Relaxed point defects in Ba2CdAs2 (Pnma)

Each is one defect in a periodic cell, named by the atoms that it adds and removes. Nearby atoms may have rearranged, and its site needn't be the most stable one. Unless it was free, the lattice is the bulk crystal's, which may come from another functional.

One As vacancy (As31Ba32Cd16, charge +3), loosely relaxed in r2SCAN:
79
Lattice="8.1108 -9.2784 0 8.1108 9.2784 0 0 0 17.7284" pbc="T T T"
Ba 6.208 1.002 0.655
Ba 6.209 5.954 0.657
Ba 6.414 -3.508 0.802
Ba 14.526 1.188 0.804
As 9.62 -3.479 1.484
As 1.51 1.158 1.483
As 9.378 1.178 1.514
As 9.378 5.78 1.514
Cd 8.886 -5.8 2.748
Cd 8.867 -1.185 2.77
Cd 9.361 3.479 2.796
Cd 8.868 8.143 2.77
As 6.035 -5.8 3.331
As 14.146 -1.273 3.346
As 6.035 -1.047 3.347
Ba 3.662 -3.402 3.753
Ba 11.773 1.082 3.751
Ba 11.653 -3.417 3.941
Ba 3.541 1.097 3.942
Ba 7.634 -8.128 5.054
Ba 7.633 -3.471 5.054
Ba 7.755 1.13 5.067
Ba 7.754 5.829 5.069
As 10.026 -5.799 5.519
As 1.95 -1.175 5.522
As 10.061 -1.145 5.523
As 10.116 3.478 5.457
Cd 12.982 3.479 6.041
Cd 4.844 -1.18 6.125
Cd 12.956 -1.141 6.124
Cd 4.431 3.48 6.505
As 5.448 1.179 7.336
As 5.449 5.779 7.337
As 5.483 -3.488 7.387
As 13.594 1.167 7.387
Ba 10.27 -3.415 8.123
Ba 2.158 1.096 8.122
Ba 10.427 1.176 8.06
Ba 10.425 5.783 8.058
Ba 5.824 -5.799 9.735
Ba 5.833 -1.156 9.739
Ba 13.944 -1.164 9.74
Ba 5.873 3.48 9.781
As 10.791 -5.8 10.292
As 2.666 -1.18 10.343
As 10.777 -1.14 10.344
As 10.758 3.48 10.323
Cd 3.299 -3.499 11.67
Cd 11.411 -3.478 11.661
Cd 3.301 1.156 11.66
Cd 11.41 1.179 11.669
As 6.142 -3.49 12.215
As 6.139 1.158 12.222
As 14.253 1.169 12.214
As 6.139 5.8 12.222
Ba 8.581 -5.801 12.597
Ba 8.566 -1.158 12.634
Ba 8.576 3.479 12.62
Ba 8.566 8.116 12.634
Ba 4.509 -1.176 13.924
Ba 12.62 -1.145 13.922
Ba 4.502 3.478 13.926
Ba 12.627 3.479 13.974
As 10.197 -3.477 14.355
As 2.086 1.156 14.356
As 10.174 1.171 14.373
As 10.174 5.787 14.373
Cd 7.367 -8.088 14.881
Cd 7.369 -3.511 14.881
Cd 7.332 1.175 14.888
Cd 7.331 5.782 14.887
As 6.728 -1.188 16.215
As 14.838 -1.132 16.215
As 6.737 -5.8 16.255
As 6.619 3.479 16.303
Ba 9.919 -5.8 16.829
Ba 1.79 -1.174 16.838
Ba 9.9 -1.148 16.839
Ba 9.787 3.479 16.844

One As vacancy (As31Ba32Cd16, charge +1), loosely relaxed in r2SCAN:
79
Lattice="8.1108 -9.2784 0 8.1108 9.2784 0 0 0 17.7284" pbc="T T T"
Ba 6.337 -3.466 0.844
Ba 6.338 5.788 0.846
Ba 6.435 1.16 0.853
Ba 14.463 1.162 0.893
As 9.529 -3.495 1.452
As 9.571 1.161 1.46
As 9.531 5.817 1.451
Cd 8.86 -5.833 2.767
Cd 8.893 -1.157 2.804
Cd 8.895 3.478 2.804
Cd 8.857 8.138 2.784
As 6.041 -5.81 3.345
As 6.014 -1.138 3.347
As 14.153 -1.149 3.347
As 6.015 3.46 3.347
Ba 3.543 1.162 3.734
Ba 3.61 -3.477 3.781
Ba 11.718 -3.484 3.778
Ba 11.729 1.16 3.805
Ba 7.657 -8.116 5.115
Ba 7.651 -3.473 5.079
Ba 7.659 1.16 5.091
Ba 7.649 5.787 5.085
As 10.086 -5.807 5.485
As 1.974 -1.15 5.481
As 10.079 -1.168 5.498
As 10.079 3.488 5.499
Cd 12.93 -1.164 6.08
Cd 4.817 -1.149 6.063
Cd 4.814 3.471 6.065
Cd 12.927 3.484 6.081
As 5.462 -3.472 7.392
As 5.461 1.16 7.39
As 13.555 1.16 7.401
As 5.462 5.793 7.396
Ba 10.389 -3.487 8.02
Ba 2.288 1.161 8.02
Ba 10.376 1.16 8.02
Ba 10.391 5.809 8.02
Ba 5.809 -5.802 9.718
Ba 5.828 -1.161 9.709
Ba 13.921 -1.154 9.719
Ba 5.83 3.482 9.711
As 10.758 -5.796 10.338
As 2.647 -1.16 10.337
As 10.741 -1.158 10.328
As 10.74 3.481 10.327
Cd 3.301 1.161 11.645
Cd 3.289 -3.484 11.655
Cd 11.4 -3.471 11.655
Cd 11.392 1.162 11.658
As 6.13 -3.485 12.234
As 6.133 1.161 12.222
As 14.243 1.162 12.234
As 6.13 5.807 12.233
Ba 8.559 -5.802 12.636
Ba 8.558 -1.16 12.647
Ba 8.558 3.483 12.647
Ba 8.557 8.124 12.635
Ba 4.513 -1.154 13.936
Ba 4.512 3.476 13.936
Ba 12.621 -1.152 13.957
Ba 12.62 3.474 13.959
As 10.183 -3.479 14.375
As 2.071 1.16 14.417
As 10.183 1.161 14.358
As 10.182 5.802 14.376
Cd 7.349 -8.117 14.948
Cd 7.327 -3.476 14.933
Cd 7.338 1.161 14.935
Cd 7.326 5.799 14.932
As 6.704 -5.815 16.295
As 6.689 -1.158 16.264
As 14.814 -1.142 16.297
As 6.689 3.482 16.265
Ba 9.873 -5.715 16.822
Ba 1.761 -1.24 16.821
Ba 9.877 -1.142 16.884
Ba 9.879 3.463 16.884

One As vacancy (As31Ba32Cd16, charge -1), loosely relaxed in r2SCAN:
79
Lattice="8.1108 -9.2784 0 8.1108 9.2784 0 0 0 17.7284" pbc="T T T"
Ba 6.342 -3.478 0.892
Ba 6.373 1.16 0.891
Ba 6.344 5.8 0.894
Ba 14.743 1.16 1.002
As 9.499 -3.38 1.48
As 9.49 1.161 1.474
As 9.5 5.701 1.478
Cd 8.989 -5.934 2.544
Cd 8.995 8.254 2.547
Cd 8.856 -1.127 2.793
Cd 8.857 3.447 2.792
As 5.972 -5.808 3.375
As 5.976 -1.134 3.367
As 14.08 -1.148 3.375
As 5.977 3.455 3.368
Ba 3.406 1.164 3.662
Ba 3.561 -3.466 3.778
Ba 11.67 -3.492 3.778
Ba 11.685 1.16 3.766
Ba 7.685 -8.117 5.041
Ba 7.67 -3.534 5.018
Ba 7.669 5.858 5.014
Ba 7.627 1.16 5.095
As 10.045 -1.161 5.523
As 10.044 3.482 5.523
As 10.114 -5.809 5.582
As 2.004 -1.147 5.579
Cd 12.93 -1.162 6.035
Cd 12.929 3.481 6.035
Cd 4.795 -1.132 6.061
Cd 4.795 3.455 6.064
As 5.501 -3.484 7.385
As 5.502 1.16 7.439
As 13.584 1.16 7.381
As 5.505 5.804 7.386
Ba 10.422 -3.485 7.995
Ba 2.319 1.161 8.023
Ba 10.401 1.16 7.992
Ba 10.418 5.806 7.995
Ba 5.814 -5.806 9.687
Ba 5.831 -1.177 9.692
Ba 13.926 -1.151 9.687
Ba 5.833 3.498 9.693
As 10.747 -1.153 10.333
As 10.745 3.475 10.332
As 10.759 -5.791 10.366
As 2.647 -1.167 10.365
Cd 3.288 -3.495 11.658
Cd 11.399 -3.462 11.659
Cd 3.302 1.16 11.653
Cd 11.39 1.161 11.658
As 6.134 -3.492 12.239
As 6.13 1.161 12.226
As 14.248 1.161 12.237
As 6.134 5.813 12.24
Ba 8.56 -1.158 12.646
Ba 8.561 3.479 12.647
Ba 8.561 -5.805 12.664
Ba 8.562 8.127 12.665
Ba 4.501 -1.159 13.931
Ba 4.5 3.48 13.931
Ba 12.619 -1.145 13.965
Ba 12.62 3.467 13.966
As 10.184 -3.462 14.38
As 10.175 1.161 14.354
As 10.185 5.783 14.381
As 2.079 1.161 14.453
Cd 7.315 1.161 14.941
Cd 7.353 -8.117 14.972
Cd 7.322 -3.471 14.953
Cd 7.322 5.792 14.953
As 6.706 -5.809 16.295
As 6.661 -1.157 16.271
As 14.817 -1.148 16.294
As 6.661 3.478 16.272
Ba 9.886 -5.671 16.873
Ba 1.773 -1.286 16.872
Ba 9.868 -1.122 16.896
Ba 9.869 3.443 16.894

One As vacancy (As31Ba32Cd16, charge +2, atomic moments summing to 0.2 μB), loosely relaxed in r2SCAN:
79
Lattice="8.1108 -9.2784 0 8.1108 9.2784 0 0 0 17.7284" pbc="T T T"
Ba 6.266 1.064 0.722
Ba 6.267 5.893 0.722
Ba 6.399 -3.496 0.816
Ba 14.51 1.176 0.817
As 9.595 -3.479 1.485
As 1.485 1.158 1.484
As 9.443 1.169 1.483
As 9.445 5.789 1.483
Cd 8.888 -5.8 2.771
Cd 8.875 -1.167 2.783
Cd 9.218 3.479 2.787
Cd 8.876 8.125 2.783
As 6.038 -5.8 3.341
As 14.146 -1.236 3.349
As 6.035 -1.084 3.349
Ba 3.639 -3.43 3.76
Ba 11.749 1.11 3.759
Ba 11.691 -3.457 3.891
Ba 3.58 1.137 3.892
Ba 7.646 -8.128 5.066
Ba 7.645 -3.471 5.066
Ba 7.69 1.182 5.05
Ba 7.69 5.777 5.05
As 10.037 -5.799 5.53
As 1.95 -1.175 5.505
As 10.061 -1.145 5.505
As 10.104 3.479 5.462
Cd 12.965 3.478 6.047
Cd 4.826 -1.174 6.11
Cd 12.936 -1.146 6.11
Cd 4.548 3.479 6.369
As 5.478 -3.485 7.389
As 5.444 1.166 7.369
As 13.589 1.164 7.389
As 5.444 5.792 7.37
Ba 10.415 1.172 8.036
Ba 10.415 5.786 8.036
Ba 10.301 -3.436 8.093
Ba 2.19 1.117 8.092
Ba 5.827 -5.798 9.724
Ba 5.83 -1.159 9.733
Ba 13.941 -1.162 9.733
Ba 5.854 3.479 9.766
As 10.777 -5.799 10.312
As 2.657 -1.177 10.337
As 10.768 -1.143 10.337
As 10.757 3.479 10.322
Cd 3.295 -3.494 11.664
Cd 11.404 -3.474 11.661
Cd 3.293 1.153 11.66
Cd 11.408 1.175 11.663
As 6.142 -3.488 12.221
As 6.136 1.155 12.223
As 14.252 1.168 12.221
As 6.137 5.802 12.224
Ba 8.577 -5.801 12.622
Ba 8.569 -1.157 12.639
Ba 8.573 3.478 12.626
Ba 8.569 8.115 12.64
Ba 4.508 -1.174 13.933
Ba 12.618 -1.147 13.932
Ba 4.502 3.478 13.925
Ba 12.624 3.479 13.968
As 10.197 -3.477 14.361
As 2.087 1.156 14.362
As 10.18 1.167 14.371
As 10.18 5.79 14.37
Cd 7.364 -8.102 14.904
Cd 7.365 -3.496 14.903
Cd 7.336 1.17 14.898
Cd 7.334 5.787 14.897
As 6.718 -1.172 16.237
As 14.828 -1.148 16.236
As 6.729 -5.799 16.257
As 6.645 3.479 16.284
Ba 9.91 -5.8 16.849
Ba 1.789 -1.166 16.849
Ba 9.824 3.478 16.84
Ba 9.901 -1.155 16.851

One Ba vacancy (As32Ba31Cd16, charge -2), relaxed in r2SCAN:
79
Lattice="8.1108 -9.2784 0 8.1108 9.2784 0 0 0 17.7284" pbc="T T T"
Ba 6.35 -3.384 0.86
Ba 14.379 1.158 0.854
Ba 6.341 5.701 0.861
As 1.324 1.156 1.44
As 9.54 -3.483 1.461
As 9.575 1.158 1.496
As 9.535 5.797 1.46
Cd 8.887 -5.802 2.781
Cd 8.863 -1.143 2.771
Cd 8.856 3.455 2.766
Cd 8.885 8.116 2.782
As 6.051 -5.8 3.375
As 6.066 -1.254 3.449
As 14.161 -1.162 3.376
As 6.067 3.566 3.448
Ba 3.794 1.156 3.468
Ba 3.61 -3.503 3.787
Ba 11.725 -3.463 3.786
Ba 11.731 1.159 3.815
Ba 7.66 1.156 4.996
Ba 7.7 -8.12 5.064
Ba 7.693 -3.508 5.116
Ba 7.693 5.821 5.113
As 10.161 -5.839 5.459
As 10.112 -1.164 5.536
As 2.049 -1.125 5.459
As 10.112 3.478 5.538
Cd 4.889 -1.15 6.024
Cd 4.888 3.464 6.025
Cd 12.953 -1.162 6.089
Cd 12.951 3.477 6.091
As 5.496 -3.488 7.427
As 5.555 1.157 7.405
As 13.616 1.157 7.411
As 5.495 5.802 7.426
Ba 2.377 1.157 7.93
Ba 10.431 -3.492 7.997
Ba 10.397 1.158 8.006
Ba 10.43 5.807 7.995
Ba 5.794 -5.813 9.729
Ba 5.821 -1.164 9.705
Ba 13.906 -1.151 9.73
Ba 5.821 3.48 9.705
As 10.725 -5.806 10.308
As 2.614 -1.159 10.307
As 10.709 -1.158 10.333
As 10.708 3.474 10.332
Cd 3.278 1.157 11.628
Cd 3.265 -3.484 11.654
Cd 11.376 -3.479 11.653
Cd 11.37 1.158 11.675
As 6.114 -3.496 12.199
As 6.108 1.158 12.197
As 14.222 1.158 12.242
As 6.114 5.81 12.199
Ba 8.548 -5.799 12.648
Ba 8.547 8.114 12.648
Ba 8.527 -1.15 12.689
Ba 8.53 3.465 12.69
Ba 4.503 -1.16 13.936
Ba 4.503 3.475 13.934
Ba 12.603 -1.173 13.972
Ba 12.6 3.488 13.974
As 10.181 -3.49 14.352
As 2.054 1.159 14.352
As 10.182 1.156 14.375
As 10.18 5.806 14.353
Cd 7.318 -3.467 14.949
Cd 7.317 5.782 14.947
Cd 7.326 -8.121 14.959
Cd 7.271 1.157 15.043
As 6.659 -1.189 16.238
As 6.659 3.505 16.239
As 6.695 -5.793 16.275
As 14.804 -1.171 16.276
Ba 9.887 -5.807 16.882
Ba 1.776 -1.156 16.88
Ba 9.774 -1.112 16.913
Ba 9.778 3.426 16.91

One Cd vacancy (As32Ba32Cd15, charge -2), relaxed in r2SCAN:
79
Lattice="8.1108 -9.2784 0 8.1108 9.2784 0 0 0 17.7284" pbc="T T T"
Ba 6.437 -3.509 0.905
Ba 6.276 1.148 0.875
Ba 14.545 1.19 0.905
Ba 6.276 5.81 0.876
As 9.57 -3.367 1.448
As 1.458 1.046 1.446
As 9.458 1.201 1.455
As 9.457 5.758 1.455
Cd 8.892 -1.138 2.753
Cd 8.825 3.48 2.805
Cd 8.892 8.096 2.754
As 5.789 -5.798 3.323
As 6.02 -1.161 3.366
As 14.131 -1.159 3.366
As 6.011 3.48 3.385
Ba 3.55 -3.459 3.751
Ba 11.642 -3.546 3.796
Ba 11.662 1.14 3.75
Ba 3.532 1.227 3.795
Ba 7.748 -7.922 4.85
Ba 7.748 -3.675 4.85
Ba 7.644 1.138 5.091
Ba 7.644 5.821 5.092
As 10.08 -1.175 5.519
As 1.969 -1.144 5.52
As 10.035 3.479 5.532
As 10.194 -5.799 5.736
Cd 4.862 -1.17 6.037
Cd 12.973 -1.15 6.036
Cd 12.922 3.479 5.975
Cd 4.807 3.479 6.173
As 5.561 -3.496 7.329
As 13.672 1.176 7.33
As 5.518 1.133 7.447
As 5.519 5.826 7.448
Ba 10.402 -3.47 8.022
Ba 2.289 1.152 8.022
Ba 10.468 1.158 7.968
Ba 10.467 5.801 7.968
Ba 5.846 -5.799 9.659
Ba 5.83 -1.19 9.694
Ba 13.942 -1.13 9.693
Ba 5.822 3.48 9.724
As 2.642 -1.177 10.346
As 10.755 -1.143 10.346
As 10.757 3.48 10.309
As 10.748 -5.799 10.372
Cd 3.283 -3.495 11.653
Cd 11.386 -3.473 11.677
Cd 3.274 1.153 11.678
Cd 11.395 1.176 11.651
As 6.138 -3.488 12.227
As 6.124 1.155 12.234
As 14.25 1.169 12.226
As 6.124 5.804 12.234
Ba 8.559 3.481 12.629
Ba 8.569 -5.798 12.697
Ba 8.564 -1.159 12.661
Ba 8.564 8.117 12.664
Ba 4.496 -1.173 13.946
Ba 12.607 -1.145 13.944
Ba 4.476 3.479 13.962
Ba 12.627 3.479 13.957
As 10.179 1.184 14.349
As 10.18 5.775 14.35
As 10.191 -3.471 14.396
As 2.08 1.152 14.397
Cd 7.314 1.165 14.941
Cd 7.313 5.793 14.942
Cd 7.359 -8.128 14.969
Cd 7.36 -3.47 14.969
As 6.71 -5.799 16.264
As 6.674 -1.155 16.269
As 14.784 -1.165 16.27
As 6.664 3.48 16.276
Ba 1.775 -1.204 16.895
Ba 9.885 -1.116 16.897
Ba 9.852 3.48 16.896
Ba 9.876 -5.799 17.086

One interstitial As atom (As33Ba32Cd16, charge +1), loosely relaxed in r2SCAN:
81
Lattice="8.1108 -9.2784 0 8.1108 9.2784 0 0 0 17.7284" pbc="T T T"
As 13.043 -1.158 0.673
Ba 6.232 -3.433 0.847
Ba 6.232 1.117 0.846
Ba 14.696 1.538 0.877
Ba 6.581 5.424 0.877
As 1.611 1.209 1.435
As 9.719 5.753 1.436
As 9.387 -3.481 1.507
As 9.387 1.164 1.507
Cd 9.058 8.122 2.673
Cd 8.966 -5.791 2.844
Cd 8.785 -1.158 2.79
Cd 8.965 3.474 2.844
As 14.251 -1.158 2.932
As 6.041 -5.785 3.433
As 6.015 -1.159 3.41
As 6.041 3.469 3.433
Ba 11.735 -3.425 3.666
Ba 11.733 1.11 3.665
Ba 3.648 -3.485 3.845
Ba 3.65 1.17 3.845
Ba 7.651 -8.152 5.023
Ba 7.651 5.838 5.021
Ba 7.664 -3.484 5.1
Ba 7.665 1.167 5.098
As 10.088 -5.785 5.496
As 1.943 -1.157 5.473
As 10.083 -1.158 5.501
As 10.087 3.469 5.496
Cd 4.851 -1.158 6.098
Cd 12.929 3.445 6.069
Cd 4.822 3.518 6.068
Cd 12.678 -1.158 6.35
As 5.444 -3.495 7.409
As 13.605 1.137 7.395
As 5.445 1.179 7.409
As 5.496 5.825 7.396
Ba 10.367 -3.514 8.03
Ba 2.256 1.171 8.006
Ba 10.365 1.197 8.031
Ba 10.366 5.791 8.005
Ba 5.795 -5.799 9.723
Ba 5.776 -1.158 9.707
Ba 5.796 3.481 9.725
Ba 13.946 -1.158 9.782
As 10.73 -5.795 10.342
As 2.579 -1.159 10.315
As 10.755 -1.159 10.301
As 10.729 3.478 10.343
Cd 3.253 -3.466 11.63
Cd 3.253 1.148 11.633
Cd 11.373 -3.461 11.679
Cd 11.37 1.142 11.68
As 6.088 -3.468 12.205
As 6.089 1.149 12.207
As 14.209 1.142 12.291
As 6.098 5.818 12.291
Ba 8.546 -1.16 12.599
Ba 8.547 8.119 12.635
Ba 8.529 -5.786 12.652
Ba 8.529 3.467 12.654
Ba 4.477 -1.16 13.94
Ba 4.462 3.447 13.932
Ba 12.571 3.511 13.932
Ba 12.584 -1.16 14.036
As 10.166 -3.462 14.345
As 10.166 1.141 14.344
As 2.003 1.145 14.402
As 10.114 5.816 14.404
Cd 7.33 -3.416 14.897
Cd 7.331 1.099 14.898
Cd 7.305 -8.046 14.971
Cd 7.307 5.728 14.972
As 6.69 -5.689 16.195
As 6.691 3.372 16.196
As 6.665 -1.159 16.261
As 14.758 -1.158 16.507
Ba 9.891 -5.705 16.877
Ba 1.801 -1.158 16.89
Ba 9.894 3.387 16.877
Ba 9.892 -1.158 16.962

One interstitial As atom (As33Ba32Cd16, charge +3), relaxed in r2SCAN:
81
Lattice="8.1108 -9.2784 0 8.1108 9.2784 0 0 0 17.7284" pbc="T T T"
Ba 14.451 1.125 0.825
Ba 6.341 1.192 0.824
Ba 6.503 -3.48 0.881
As 9.698 -3.479 1.421
As 1.49 1.139 1.5
As 9.6 1.179 1.501
As 9.093 5.799 1.732
As 6.692 5.799 2.149
Cd 8.978 -5.802 2.787
Cd 8.978 -1.158 2.788
Cd 0.994 -1.032 2.97
Cd 9.105 3.351 2.969
As 6.1 -5.839 3.36
As 14.342 -1.327 3.424
As 6.1 -1.121 3.36
As 6.23 3.647 3.424
Ba 3.646 -3.48 3.781
Ba 11.812 1.103 3.844
Ba 3.7 1.216 3.844
Ba 11.754 -3.479 3.871
Ba 7.754 -8.085 5.144
Ba 7.72 -3.48 5.074
Ba 7.755 1.126 5.142
Ba 7.819 5.8 5.366
As 10.132 -5.79 5.524
As 10.132 -1.17 5.526
As 2.101 -1.14 5.542
As 10.211 3.46 5.541
Cd 4.926 -1.17 6.079
Cd 13.035 3.49 6.08
Cd 12.883 -1.191 6.257
Cd 4.774 3.51 6.255
As 5.574 -3.48 7.402
As 5.515 1.163 7.394
As 13.624 1.156 7.394
As 5.448 5.798 7.496
Ba 10.327 -3.481 8.101
Ba 2.313 1.145 8.073
Ba 10.421 1.173 8.074
Ba 10.528 5.798 8.061
Ba 5.884 -5.797 9.752
Ba 5.884 -1.163 9.752
Ba 13.967 -1.144 9.764
Ba 5.856 3.462 9.764
As 2.673 -1.184 10.334
As 10.785 3.501 10.335
As 10.763 -5.811 10.367
As 10.764 -1.148 10.367
Cd 11.437 -3.48 11.645
Cd 3.317 -3.481 11.671
Cd 3.269 1.111 11.65
Cd 11.382 1.207 11.65
As 6.128 1.116 12.231
As 14.239 1.201 12.232
As 6.122 5.797 12.221
As 6.129 -3.479 12.279
Ba 8.549 3.481 12.609
Ba 8.549 8.113 12.609
Ba 8.56 -5.772 12.677
Ba 8.561 -1.189 12.676
Ba 12.567 -1.094 13.844
Ba 4.455 3.412 13.845
Ba 4.459 -1.175 13.992
Ba 12.569 3.492 13.991
As 2.01 1.115 14.375
As 10.12 1.202 14.376
As 10.117 5.797 14.418
As 10.249 -3.48 14.506
Cd 7.263 -8.122 14.887
Cd 7.261 1.161 14.886
Cd 7.312 5.798 14.867
Cd 7.318 -3.481 14.99
As 14.691 -1.165 16.231
As 6.58 3.482 16.231
As 6.639 -5.815 16.3
As 6.639 -1.146 16.299
Ba 9.759 -5.937 16.811
Ba 9.757 -1.023 16.812
Ba 1.601 -1.195 16.864
Ba 9.71 3.511 16.864
Ba 12.835 -3.481 17.372

One interstitial As atom (As33Ba32Cd16, charge -1), loosely relaxed in r2SCAN:
81
Lattice="8.1108 -9.2784 0 8.1108 9.2784 0 0 0 17.7284" pbc="T T T"
Ba 6.316 -3.494 0.871
Ba 6.308 1.17 0.871
Ba 14.563 1.154 0.913
Ba 6.438 5.809 0.91
As 9.455 -3.501 1.523
As 1.545 1.159 1.486
As 9.45 1.178 1.522
As 9.646 5.796 1.485
Cd 8.916 -5.829 2.824
Cd 8.864 -1.162 2.807
Cd 8.912 3.505 2.825
Cd 8.976 8.117 2.852
As 6.066 -5.816 3.415
As 6.045 -1.162 3.398
As 6.065 3.495 3.415
As 14.27 -1.161 3.499
Ba 11.754 -3.441 3.73
Ba 11.753 1.12 3.728
Ba 3.655 -3.494 3.843
Ba 3.657 1.17 3.846
Ba 7.703 -3.486 5.087
Ba 7.703 1.163 5.088
Ba 7.707 -8.112 5.154
Ba 7.707 5.79 5.155
As 10.142 -5.78 5.527
As 2.039 -1.162 5.546
As 10.14 -1.161 5.51
As 10.143 3.457 5.528
Cd 4.878 -1.163 6.1
Cd 13.009 -1.161 6.097
Cd 12.974 3.448 6.093
Cd 4.863 3.507 6.093
As 5.521 -3.49 7.421
As 5.52 1.166 7.421
As 13.623 1.153 7.454
As 5.511 5.801 7.453
Ba 10.436 -3.473 8.012
Ba 2.337 1.159 8.033
Ba 10.438 1.151 8.011
Ba 10.449 5.795 8.031
Ba 5.832 -5.806 9.738
Ba 5.838 -1.162 9.729
Ba 5.83 3.482 9.736
Ba 13.927 -1.161 9.77
As 10.758 -5.793 10.322
As 2.644 -1.163 10.35
As 10.738 -1.161 10.328
As 10.759 3.469 10.321
Cd 3.291 -3.5 11.668
Cd 11.387 -3.468 11.676
Cd 11.388 1.145 11.677
Cd 3.29 1.175 11.665
As 6.121 -3.489 12.229
As 6.121 1.166 12.228
As 14.247 1.166 12.24
As 6.136 5.788 12.238
Ba 8.567 -5.787 12.625
Ba 8.557 -1.162 12.649
Ba 8.568 3.464 12.623
Ba 8.565 8.118 12.683
Ba 4.496 -1.162 13.903
Ba 12.617 -1.163 14.037
Ba 4.51 3.5 13.97
Ba 12.621 3.455 13.974
As 10.136 -3.491 14.33
As 10.134 1.168 14.328
As 2.104 1.176 14.369
As 10.211 5.779 14.37
Cd 7.414 -8.041 14.928
Cd 7.319 -3.47 14.945
Cd 7.317 1.148 14.944
Cd 7.409 5.718 14.926
As 15.156 -1.161 16.194
As 6.708 -5.787 16.285
As 6.579 -1.161 16.286
As 6.702 3.466 16.285
Ba 9.901 -5.746 16.901
Ba 9.825 -1.161 16.916
Ba 9.896 3.42 16.899
Ba 2.029 -1.16 16.961
As 12.928 -1.156 17.187

One interstitial As atom (As33Ba32Cd16, charge +2, atomic moments summing to 0.5 μB), loosely relaxed in r2SCAN:
81
Lattice="8.1108 -9.2784 0 8.1108 9.2784 0 0 0 17.7284" pbc="T T T"
Ba 14.475 1.125 0.846
Ba 6.36 1.194 0.847
Ba 6.496 -3.48 0.88
As 9.699 -3.479 1.41
As 1.482 1.139 1.494
As 9.591 1.179 1.494
As 9.229 5.798 1.651
As 6.772 5.798 2.306
Cd 8.982 -5.799 2.792
Cd 8.981 -1.161 2.791
Cd 0.946 -1.059 2.949
Cd 9.058 3.379 2.95
As 6.108 -5.816 3.365
As 6.106 -1.144 3.367
As 14.271 -1.187 3.458
As 6.161 3.507 3.461
Ba 3.647 -3.479 3.778
Ba 11.793 1.136 3.832
Ba 3.683 1.184 3.833
Ba 11.774 -3.479 3.853
Ba 7.726 -3.48 5.089
Ba 7.742 -8.075 5.152
Ba 7.743 1.115 5.151
Ba 7.808 5.802 5.321
As 10.148 -5.791 5.517
As 10.15 -1.168 5.518
As 2.086 -1.146 5.546
As 10.196 3.467 5.546
Cd 4.918 -1.171 6.085
Cd 13.027 3.49 6.085
Cd 12.937 -1.173 6.192
Cd 4.83 3.493 6.19
As 5.567 -3.48 7.412
As 5.518 1.156 7.417
As 13.627 1.163 7.417
As 5.458 5.798 7.477
Ba 10.358 -3.48 8.071
Ba 2.326 1.151 8.058
Ba 10.435 1.167 8.058
Ba 10.528 5.798 8.058
Ba 5.861 -5.792 9.752
Ba 5.86 -1.167 9.751
Ba 13.945 -1.147 9.751
Ba 5.833 3.464 9.753
As 2.656 -1.18 10.335
As 10.767 3.498 10.334
As 10.745 -5.809 10.362
As 10.746 -1.151 10.362
Cd 11.416 -3.48 11.643
Cd 3.294 -3.481 11.671
Cd 3.26 1.115 11.65
Cd 11.373 1.202 11.65
As 6.119 1.116 12.231
As 14.23 1.201 12.231
As 6.117 5.797 12.214
As 6.118 -3.48 12.285
Ba 8.543 3.473 12.613
Ba 8.542 8.12 12.615
Ba 8.552 -5.776 12.679
Ba 8.553 -1.185 12.678
Ba 12.564 -1.102 13.836
Ba 4.453 3.418 13.835
Ba 4.456 -1.171 13.991
Ba 12.566 3.488 13.991
As 2.013 1.12 14.37
As 10.124 1.197 14.371
As 10.118 5.797 14.398
As 10.238 -3.48 14.487
Cd 7.267 -8.118 14.891
Cd 7.266 1.157 14.891
Cd 7.308 5.797 14.857
Cd 7.315 -3.48 14.991
As 14.695 -1.157 16.211
As 6.583 3.474 16.211
As 6.64 -5.816 16.296
As 6.64 -1.144 16.297
Ba 9.75 -5.928 16.821
Ba 9.751 -1.032 16.82
Ba 1.607 -1.206 16.88
Ba 9.717 3.524 16.881
Ba 12.989 -3.48 17.524
